Orthorhombic HfNbZr2Ti4As4 from first principles

This crystal was derived from HfZrTi2As2 (I4mm; itself a constructed crystal) by rearranging the Zr and Hf atoms into a pattern of space group Cmcm, then replacing 50% of the Hf by Nb in an ordered pattern.

Method
The geometry is from r2SCAN (our DFT code, 500 eV cutoff) under symmetry constraints. Values from the hybrid HSE06 (our DFT code) and PBEsol (our DFT code) follow a separate relaxation.

Computing times, on virtual CPUs of a shared AMD EPYC server
Method | k-points | One run
r2SCAN (our DFT code) | 6×6×6 | 2.4 min on 1 CPU
PBEsol (our DFT code) | 6×6×6 | 98 s on 1 CPU
SCAN (VASP) | 6×6×6 | not given
OFR2 (VASP) | 6×6×6 | not given
HSE06 (our DFT code) | 6×6×6 | 1.8 min on 8 CPUs
One run is the wall time to compute the 12-atom cell from scratch, at fixed geometry with those k-points, plus any analysis of its bands, orbitals and charges, which differs between methods.

HSE06 tends to make a metal's bands too wide and its moments too large, so a GGA is often nearer to measurement. The density of states is a broadened average over interpolated bands, and can be 20% or more from the value at the Fermi level itself.

Structure
The crystal is orthorhombic (Amm2). Its primitive cell in fractional coordinates:
a, b, c = 5.309, 5.309, 7.793 Å; α, β, γ = 90°, 109.92°, 90°
Ti 0.5707 0.2502 0.6411
Ti 0.0704 0.7498 0.6411
Ti 0.0704 0.2502 0.6411
Ti 0.5707 0.7498 0.6411
As 0.9527 0.5 0.9053
As 0.4508 0 0.9017
As 0.6912 0.5 0.3825
As 0.1905 0 0.381
Zr 0.6425 0 0.285
Zr 0.5014 0.5 0.0028
Nb 0.1444 0.5 0.2887
Hf 0.0006 0 0.0012

Properties
Property | Method and value
Formation energy (eV/atom) | r2SCAN gives −0.987, HSE06 gives −1.023, PBEsol gives −0.950
Volume per atom (Å³) | r2SCAN gives 17.21, HSE06 gives 17.03, PBEsol gives 16.75
Bulk modulus (GPa) | r2SCAN gives 152, PBEsol gives 157
Density of states within 0.4 eV of E_F (states/eV per atom) | r2SCAN gives 0.58, HSE06 gives 0.43, PBEsol gives 0.63
Shear modulus (GPa) | r2SCAN gives 68, PBEsol gives 73

It has no band gap in r2SCAN. It has none in HSE06 either.

Stability
At 0 K, PBEsol finds no imaginary vibration at the zone centre.